Relaxed structures from a DFT study of H2Se adsorbed on hydroxylated monoclinic HfO2(-111), with 2.3 terminal OH and 2.3 bridging OH per nm²

They can include metastable forms and reference structures, such as a clean host or a free molecule. Learned potentials proposed many of the starting structures, and made any amorphous part.

A slab (H14Hf36O78Se), relaxed in r2SCAN+rVV10 with the first 45 atoms held:
129
Lattice="11.8704 0 0 -4.9449 11.0328 0 0 0 28" pbc="T T F"
H 5.751 0.775 5.004
H 0.148 4.439 5
H 6.411 8.122 5.001
O 6.536 0.742 5.556
O 0.933 4.409 5.553
O 7.196 8.091 5.554
H 7.313 2.317 5.789
H 1.708 5.995 5.787
H -3.897 9.674 5.787
O 7.827 3.063 6.194
O 2.221 6.74 6.193
O -3.384 10.418 6.194
O 10.59 0.437 6.717
O 4.985 4.115 6.717
O -0.62 7.793 6.717
O 4.18 0.523 6.891
O -1.425 4.201 6.891
O 4.84 7.878 6.891
O 1.743 1.992 7.309
Hf 9.5 2.307 7.263
O 8.008 5.67 7.308
Hf 3.895 5.984 7.263
O 2.403 9.348 7.307
Hf -1.71 9.662 7.263
Hf 6.26 0.164 7.485
O 8.253 0.694 7.528
Hf 3.756 2.563 7.468
Hf 0.655 3.841 7.484
O 2.648 4.372 7.528
Hf -1.849 6.241 7.467
Hf 6.92 7.519 7.484
O -2.957 8.05 7.527
Hf 4.416 9.918 7.467
Hf 0.508 0.409 7.787
Hf 6.774 4.087 7.787
Hf 1.168 7.764 7.787
O 5.817 2.115 8.188
O 0.213 5.793 8.187
O 6.478 9.47 8.187
O -0.555 2.245 8.378
O 5.71 5.923 8.378
O 0.104 9.6 8.378
O 8.502 3.201 8.729
O 2.897 6.879 8.728
O -2.708 10.556 8.728
O 3.699 2.771 9.433
O -1.907 6.453 9.443
O 4.365 10.122 9.433
O 6.614 0.15 9.777
O 1.005 3.841 9.799
O 7.285 7.501 9.804
O 0.206 0.295 9.942
O 6.467 3.978 9.938
O 0.868 7.654 9.945
Hf 5.492 1.974 10.293
Hf -0.144 5.674 10.326
Hf 6.166 9.33 10.298
Hf -0.269 2.283 10.542
Hf 6.002 5.959 10.546
Hf 0.393 9.634 10.544
O 4.22 0.415 10.599
O -1.39 4.085 10.609
O 4.888 7.771 10.601
O 9.627 1.68 10.679
O 4.012 5.362 10.674
Hf 2.916 7.188 10.737
O -1.576 9.033 10.699
Hf 8.505 3.492 10.754
Hf -2.698 10.844 10.751
Hf 8.363 0.12 10.978
Hf 2.757 3.789 10.973
Hf -2.82 7.455 11.039
O 1.768 1.798 11.341
O 2.434 9.159 11.344
O 8.024 5.468 11.368
O 7.227 1.944 11.497
O 1.635 5.637 11.534
O -3.964 9.298 11.522
O 4.541 3.003 11.848
O 5.21 10.356 11.847
O -1.067 6.632 11.904
O -0.267 2.562 12.576
O 5.956 6.204 12.58
O 0.406 9.948 12.562
O 8.788 3.495 12.905
O 3.222 7.223 12.89
O -2.413 10.917 12.91
O 2.414 3.663 13.085
O -3.19 7.32 13.137
O 3.092 11.027 13.081
Hf 1.472 1.677 13.492
Hf 7.725 5.351 13.512
Hf 2.13 9.058 13.496
O 5.589 1.414 13.747
Hf 1.985 5.645 13.682
O 6.246 8.751 13.749
Hf 7.583 1.929 13.807
Hf 4.486 3.217 13.81
Hf -3.618 9.287 13.812
Hf 5.151 10.571 13.81
O 0.03 5.064 13.87
O 0.92 7.465 13.921
O 0.238 0.096 13.991
Hf -1.276 3.465 14.038
O 6.488 3.78 14.014
Hf -1.133 6.9 13.995
Hf 5.009 7.16 14.042
Hf -0.605 10.84 14.024
O -1.544 8.977 14.33
O 9.666 1.573 14.411
O 3.972 5.264 14.435
O 9.494 5.252 14.549
O 3.253 1.684 14.578
O 3.913 9.023 14.575
O 0.396 2.649 15.121
O 6.665 6.391 15.101
O 1.069 10.07 15.092
H 7.191 7.141 15.495
H 1.585 10.815 15.504
H 0.913 3.295 15.621
O 7.304 1.332 15.729
O -3.87 8.656 15.717
O 1.728 5.286 15.882
H 8.084 1.3 16.289
H 0.911 5.758 16.295
H -3.083 8.486 16.252
H 2.497 5.418 16.448
Se -0.815 6.854 16.772
H 0.005 8.07 16.797

A slab (H14Hf36O78Se), relaxed in r2SCAN+rVV10 with the first 45 atoms held:
129
Lattice="11.8704 0 0 -4.9449 11.0328 0 0 0 28" pbc="T T F"
H 5.751 0.775 5.004
H 0.148 4.439 5
H 6.411 8.122 5.001
O 6.536 0.742 5.556
O 0.933 4.409 5.553
O 7.196 8.091 5.554
H 7.313 2.317 5.789
H 1.708 5.995 5.787
H -3.897 9.674 5.787
O 7.827 3.063 6.194
O 2.221 6.74 6.193
O -3.384 10.418 6.194
O 10.59 0.437 6.717
O 4.985 4.115 6.717
O -0.62 7.793 6.717
O 4.18 0.523 6.891
O -1.425 4.201 6.891
O 4.84 7.878 6.891
O 1.743 1.992 7.309
Hf 9.5 2.307 7.263
O 8.008 5.67 7.308
Hf 3.895 5.984 7.263
O 2.403 9.348 7.307
Hf -1.71 9.662 7.263
Hf 6.26 0.164 7.485
O 8.253 0.694 7.528
Hf 3.756 2.563 7.468
Hf 0.655 3.841 7.484
O 2.648 4.372 7.528
Hf -1.849 6.241 7.467
Hf 6.92 7.519 7.484
O -2.957 8.05 7.527
Hf 4.416 9.918 7.467
Hf 0.508 0.409 7.787
Hf 6.774 4.087 7.787
Hf 1.168 7.764 7.787
O 5.817 2.115 8.188
O 0.213 5.793 8.187
O 6.478 9.47 8.187
O -0.555 2.245 8.378
O 5.71 5.923 8.378
O 0.104 9.6 8.378
O 8.502 3.201 8.729
O 2.897 6.879 8.728
O -2.708 10.556 8.728
O 3.698 2.769 9.434
O -1.906 6.45 9.439
O 4.362 10.121 9.434
O 6.613 0.148 9.783
O 1.006 3.829 9.79
O 7.28 7.504 9.794
O 0.206 0.297 9.94
O 6.47 3.978 9.939
O 0.865 7.655 9.941
Hf 5.49 1.977 10.295
Hf -0.125 5.663 10.312
Hf 6.156 9.33 10.297
Hf -0.267 2.279 10.544
Hf 6.001 5.957 10.545
Hf 0.392 9.632 10.545
O 4.222 0.414 10.61
O -1.384 4.089 10.617
O 4.886 7.769 10.612
O 9.626 1.68 10.675
O 4.021 5.36 10.676
Hf 2.908 7.173 10.748
O -1.582 9.037 10.688
Hf 8.509 3.493 10.752
Hf -2.699 10.851 10.751
Hf 8.362 0.119 10.982
Hf 2.754 3.797 10.982
Hf -2.835 7.465 11.009
O 1.769 1.797 11.353
O 8.034 5.469 11.361
O 2.433 9.151 11.35
O 7.232 1.946 11.501
O 1.633 5.63 11.507
O -3.97 9.304 11.515
O 4.547 3.004 11.848
O 5.211 10.36 11.848
O -1.062 6.666 11.877
O -0.277 2.541 12.576
O 5.982 6.217 12.576
O 0.393 9.917 12.572
O 8.796 3.508 12.912
O 3.21 7.208 12.914
O -2.41 10.896 12.917
O 2.42 3.662 13.085
O -3.181 7.331 13.113
O 3.089 11.017 13.082
Hf 1.47 1.687 13.508
Hf 7.728 5.35 13.509
Hf 2.135 9.042 13.498
O 6.253 8.751 13.746
O 5.596 1.396 13.75
Hf 7.588 1.924 13.806
Hf 4.492 3.214 13.81
O -0.01 5.071 13.776
Hf 1.985 5.615 13.782
Hf -3.622 9.291 13.796
Hf 5.153 10.568 13.811
Hf -1.125 6.887 13.89
O 0.908 7.462 13.948
O 0.24 0.102 14.002
Hf -1.268 3.466 14.034
O 6.503 3.77 14.01
Hf 5.008 7.148 14.037
Hf -0.603 10.83 14.029
O 9.664 1.569 14.414
O 4.054 5.246 14.401
O -1.555 8.953 14.392
O 3.26 1.671 14.576
O -2.371 5.295 14.569
O 3.919 9.021 14.577
O 0.418 2.717 15.107
O 6.68 6.39 15.102
O 1.069 10.053 15.11
H 0.927 3.459 15.51
H 7.197 7.14 15.497
H 1.588 10.805 15.504
O 7.307 1.32 15.732
O 1.716 5.115 15.748
O 7.964 8.704 15.73
H 8.1 1.279 16.273
H 2.53 5.058 16.258
H -3.101 8.677 16.251
H 0.488 7.857 16.682
Se -0.468 6.756 16.847
H -1.493 7.702 17.322

A slab (H14Hf36O78Se), relaxed in r2SCAN+rVV10 with the first 45 atoms held:
129
Lattice="11.8704 0 0 -4.9449 11.0328 0 0 0 28" pbc="T T F"
H 5.751 0.775 5.004
H 0.148 4.439 5
H 6.411 8.122 5.001
O 6.536 0.742 5.556
O 0.933 4.409 5.553
O 7.196 8.091 5.554
H 7.313 2.317 5.789
H 1.708 5.995 5.787
H -3.897 9.674 5.787
O 7.827 3.063 6.194
O 2.221 6.74 6.193
O -3.384 10.418 6.194
O 10.59 0.437 6.717
O 4.985 4.115 6.717
O -0.62 7.793 6.717
O 4.18 0.523 6.891
O -1.425 4.201 6.891
O 4.84 7.878 6.891
O 1.743 1.992 7.309
Hf 9.5 2.307 7.263
O 8.008 5.67 7.308
Hf 3.895 5.984 7.263
O 2.403 9.348 7.307
Hf -1.71 9.662 7.263
Hf 6.26 0.164 7.485
O 8.253 0.694 7.528
Hf 3.756 2.563 7.468
Hf 0.655 3.841 7.484
O 2.648 4.372 7.528
Hf -1.849 6.241 7.467
Hf 6.92 7.519 7.484
O -2.957 8.05 7.527
Hf 4.416 9.918 7.467
Hf 0.508 0.409 7.787
Hf 6.774 4.087 7.787
Hf 1.168 7.764 7.787
O 5.817 2.115 8.188
O 0.213 5.793 8.187
O 6.478 9.47 8.187
O -0.555 2.245 8.378
O 5.71 5.923 8.378
O 0.104 9.6 8.378
O 8.502 3.201 8.729
O 2.897 6.879 8.728
O -2.708 10.556 8.728
O 3.697 2.761 9.434
O -1.909 6.442 9.433
O 4.36 10.121 9.435
O 6.612 0.148 9.791
O 1.006 3.823 9.785
O 7.274 7.505 9.789
O 0.206 0.298 9.938
O 6.47 3.975 9.937
O 0.864 7.658 9.94
Hf 5.492 1.975 10.295
Hf -0.114 5.654 10.293
Hf 6.152 9.334 10.296
Hf -0.27 2.275 10.544
Hf 5.998 5.953 10.546
O 4.225 0.412 10.623
O -1.381 4.089 10.618
O 4.888 7.769 10.62
Hf 0.39 9.634 10.571
O 9.623 1.68 10.675
O 4.021 5.36 10.672
Hf 2.905 7.176 10.749
O -1.586 9.036 10.683
Hf 8.51 3.492 10.753
Hf -2.693 10.85 10.754
Hf 8.359 0.117 10.988
Hf 2.756 3.8 10.978
Hf -2.85 7.47 10.984
O 1.768 1.79 11.355
O 8.034 5.466 11.354
O 2.434 9.152 11.353
O 7.232 1.949 11.512
O 1.63 5.634 11.494
O -3.97 9.311 11.509
O 4.554 3.007 11.843
O -1.057 6.679 11.839
O 5.215 10.363 11.848
O -0.287 2.527 12.576
O 5.985 6.205 12.578
O 0.378 9.885 12.605
O 8.801 3.518 12.925
O 3.201 7.196 12.917
O -2.393 10.886 12.948
O 2.42 3.673 13.063
O -3.192 7.323 13.077
O 3.09 11.015 13.084
Hf 1.465 1.686 13.501
Hf 7.736 5.354 13.511
Hf 2.127 9.031 13.505
O -0.008 5.056 13.734
O 6.265 8.746 13.745
O 5.584 1.39 13.784
Hf 7.586 1.92 13.812
Hf 4.492 3.228 13.802
Hf 1.983 5.603 13.8
Hf -1.11 6.878 13.8
Hf -3.61 9.276 13.792
Hf 5.159 10.563 13.81
O 0.249 0.091 14.014
Hf -1.262 3.462 14.038
O 6.509 3.77 14.009
Hf 5.006 7.147 14.033
O 0.904 7.438 14.003
Hf -0.607 10.83 14.112
O 9.662 1.565 14.415
O 4.056 5.249 14.412
O -1.546 8.878 14.379
O 3.241 1.726 14.558
O -2.342 5.336 14.577
O 3.934 9.014 14.566
O 0.416 2.709 15.103
O 6.683 6.391 15.101
O 1.144 10.043 15.093
H 0.934 3.464 15.493
H 7.196 7.142 15.496
H 1.651 10.795 15.497
O 7.317 1.331 15.749
O 1.698 5.005 15.729
O -3.881 8.708 15.742
H -3.053 8.571 16.209
H 8.123 1.296 16.271
H 2.495 4.963 16.264
H -2.667 10.977 16.86
Se 3.734 0.095 16.986
H -1.064 9.746 17.459

A slab (H14Hf36O78Se), relaxed in r2SCAN+rVV10 with the first 45 atoms held:
129
Lattice="11.8704 0 0 -4.9449 11.0328 0 0 0 28" pbc="T T F"
H 5.751 0.775 5.004
H 0.148 4.439 5
H 6.411 8.122 5.001
O 6.536 0.742 5.556
O 0.933 4.409 5.553
O 7.196 8.091 5.554
H 7.313 2.317 5.789
H 1.708 5.995 5.787
H -3.897 9.674 5.787
O 7.827 3.063 6.194
O 2.221 6.74 6.193
O -3.384 10.418 6.194
O 10.59 0.437 6.717
O 4.985 4.115 6.717
O -0.62 7.793 6.717
O 4.18 0.523 6.891
O -1.425 4.201 6.891
O 4.84 7.878 6.891
O 1.743 1.992 7.309
Hf 9.5 2.307 7.263
O 8.008 5.67 7.308
Hf 3.895 5.984 7.263
O 2.403 9.348 7.307
Hf -1.71 9.662 7.263
Hf 6.26 0.164 7.485
O 8.253 0.694 7.528
Hf 3.756 2.563 7.468
Hf 0.655 3.841 7.484
O 2.648 4.372 7.528
Hf -1.849 6.241 7.467
Hf 6.92 7.519 7.484
O -2.957 8.05 7.527
Hf 4.416 9.918 7.467
Hf 0.508 0.409 7.787
Hf 6.774 4.087 7.787
Hf 1.168 7.764 7.787
O 5.817 2.115 8.188
O 0.213 5.793 8.187
O 6.478 9.47 8.187
O -0.555 2.245 8.378
O 5.71 5.923 8.378
O 0.104 9.6 8.378
O 8.502 3.201 8.729
O 2.897 6.879 8.728
O -2.708 10.556 8.728
O 3.697 2.759 9.434
O -1.909 6.443 9.433
O 4.361 10.122 9.435
O 6.612 0.149 9.791
O 1.006 3.822 9.785
O 7.275 7.504 9.789
O 0.206 0.298 9.938
O 6.471 3.975 9.938
O 0.864 7.657 9.94
Hf 5.492 1.974 10.294
Hf -0.115 5.655 10.293
Hf 6.153 9.333 10.296
Hf -0.27 2.274 10.546
Hf 5.998 5.953 10.546
O 4.225 0.412 10.622
O -1.381 4.089 10.62
O 4.888 7.768 10.62
Hf 0.39 9.634 10.569
O 9.622 1.68 10.674
O 4.021 5.358 10.67
Hf 2.906 7.173 10.747
O -1.586 9.036 10.682
Hf 8.51 3.492 10.753
Hf -2.694 10.849 10.755
Hf 8.36 0.118 10.986
Hf 2.755 3.799 10.977
Hf -2.849 7.472 10.986
O 2.436 9.151 11.346
O 1.767 1.79 11.358
O 8.037 5.467 11.357
O 7.231 1.95 11.515
O 1.63 5.633 11.493
O -3.969 9.311 11.509
O 4.554 3.006 11.84
O -1.057 6.681 11.841
O 5.214 10.363 11.847
O -0.291 2.524 12.579
O 5.986 6.202 12.577
O 0.378 9.883 12.602
O 8.8 3.516 12.926
O 3.204 7.19 12.913
O -2.391 10.883 12.951
O 2.419 3.673 13.062
O -3.185 7.329 13.081
O 3.091 11.015 13.084
Hf 1.465 1.685 13.506
Hf 7.737 5.355 13.511
Hf 2.134 9.024 13.492
O -0.011 5.057 13.736
O 6.265 8.744 13.739
O 5.586 1.388 13.791
Hf 7.584 1.92 13.812
Hf 4.492 3.228 13.797
Hf 1.983 5.601 13.799
Hf -1.11 6.88 13.804
Hf -3.612 9.278 13.803
Hf 5.159 10.561 13.81
O 0.245 0.092 14.007
Hf -1.263 3.462 14.04
O 6.509 3.769 14.009
Hf 5.009 7.145 14.033
O 0.905 7.436 13.995
Hf -0.607 10.821 14.115
O 9.648 1.564 14.427
O 4.056 5.246 14.412
O -1.543 8.889 14.4
O 3.245 1.727 14.554
O -2.342 5.335 14.576
O 3.937 9.009 14.562
O 0.414 2.711 15.101
O 6.684 6.389 15.1
O 1.167 10.024 15.074
H 0.932 3.462 15.497
H 7.2 7.139 15.497
H 1.672 10.767 15.484
O 1.698 5.007 15.729
O -3.895 8.695 15.737
O 7.288 1.355 15.771
H 8.092 1.331 16.297
H 2.495 4.963 16.264
H -3.089 8.621 16.254
H 5.192 1.03 16.824
Se 3.948 0.255 17.024
H -0.216 10.159 17.55

A slab (H14Hf36O78Se), relaxed in r2SCAN+rVV10 with the first 45 atoms held:
129
Lattice="11.8704 0 0 -4.9449 11.0328 0 0 0 28" pbc="T T F"
H 5.751 0.775 5.004
H 0.148 4.439 5
H 6.411 8.122 5.001
O 6.536 0.742 5.556
O 0.933 4.409 5.553
O 7.196 8.091 5.554
H 7.313 2.317 5.789
H 1.708 5.995 5.787
H -3.897 9.674 5.787
O 7.827 3.063 6.194
O 2.221 6.74 6.193
O -3.384 10.418 6.194
O 10.59 0.437 6.717
O 4.985 4.115 6.717
O -0.62 7.793 6.717
O 4.18 0.523 6.891
O -1.425 4.201 6.891
O 4.84 7.878 6.891
O 1.743 1.992 7.309
Hf 9.5 2.307 7.263
O 8.008 5.67 7.308
Hf 3.895 5.984 7.263
O 2.403 9.348 7.307
Hf -1.71 9.662 7.263
Hf 6.26 0.164 7.485
O 8.253 0.694 7.528
Hf 3.756 2.563 7.468
Hf 0.655 3.841 7.484
O 2.648 4.372 7.528
Hf -1.849 6.241 7.467
Hf 6.92 7.519 7.484
O -2.957 8.05 7.527
Hf 4.416 9.918 7.467
Hf 0.508 0.409 7.787
Hf 6.774 4.087 7.787
Hf 1.168 7.764 7.787
O 5.817 2.115 8.188
O 0.213 5.793 8.187
O 6.478 9.47 8.187
O -0.555 2.245 8.378
O 5.71 5.923 8.378
O 0.104 9.6 8.378
O 8.502 3.201 8.729
O 2.897 6.879 8.728
O -2.708 10.556 8.728
O 3.699 2.771 9.433
O -1.906 6.454 9.444
O 4.365 10.122 9.433
O 6.614 0.149 9.777
O 1.005 3.841 9.799
O 7.285 7.502 9.804
O 0.206 0.296 9.942
O 6.467 3.978 9.938
O 0.868 7.653 9.945
Hf 5.492 1.974 10.293
Hf -0.143 5.673 10.326
Hf 6.166 9.33 10.298
Hf -0.269 2.283 10.542
Hf 6.001 5.959 10.545
Hf 0.393 9.635 10.544
O 4.22 0.415 10.598
O -1.39 4.085 10.609
O 4.887 7.771 10.6
O 9.628 1.68 10.679
O 4.012 5.362 10.675
Hf 2.916 7.188 10.738
O -1.576 9.033 10.699
Hf 8.505 3.491 10.753
Hf -2.698 10.845 10.751
Hf 8.363 0.119 10.979
Hf 2.757 3.789 10.974
Hf -2.82 7.456 11.038
O 1.768 1.799 11.342
O 2.435 9.159 11.344
O 8.024 5.467 11.367
O 7.227 1.944 11.496
O 1.634 5.637 11.535
O -3.964 9.299 11.522
O 4.541 3.002 11.848
O 5.21 10.355 11.848
O -1.068 6.63 11.906
O -0.266 2.563 12.576
O 5.956 6.207 12.579
O 0.407 9.95 12.562
O 8.788 3.493 12.904
O 3.221 7.223 12.892
O -2.412 10.918 12.911
O 2.414 3.664 13.087
O -3.192 7.32 13.136
O 3.094 11.027 13.081
Hf 1.473 1.677 13.493
Hf 7.723 5.35 13.508
Hf 2.129 9.059 13.498
O 5.589 1.414 13.747
Hf 1.987 5.646 13.686
Hf 7.584 1.929 13.808
Hf 4.487 3.217 13.81
O 6.249 8.752 13.753
Hf -3.615 9.287 13.811
Hf 5.153 10.572 13.81
O 0.031 5.065 13.879
O 0.918 7.466 13.926
O 0.239 0.097 13.992
Hf -1.276 3.465 14.037
O 6.488 3.78 14.014
Hf -1.135 6.895 13.994
Hf 5.01 7.162 14.042
Hf -0.603 10.839 14.027
O -1.541 8.975 14.322
O 9.668 1.574 14.413
O 3.976 5.264 14.434
O 9.49 5.252 14.542
O 3.253 1.684 14.578
O 3.915 9.024 14.573
O 0.396 2.651 15.123
O 6.667 6.391 15.101
O 1.071 10.07 15.089
H 7.196 7.141 15.494
H 1.585 10.81 15.509
H 0.909 3.298 15.625
O 7.306 1.336 15.731
O -3.858 8.657 15.718
O 1.745 5.327 15.89
H -3.065 8.505 16.25
H 8.087 1.301 16.29
H 0.953 5.84 16.303
H 2.53 5.455 16.435
Se -0.734 6.982 16.779
H -1.514 5.791 17.126
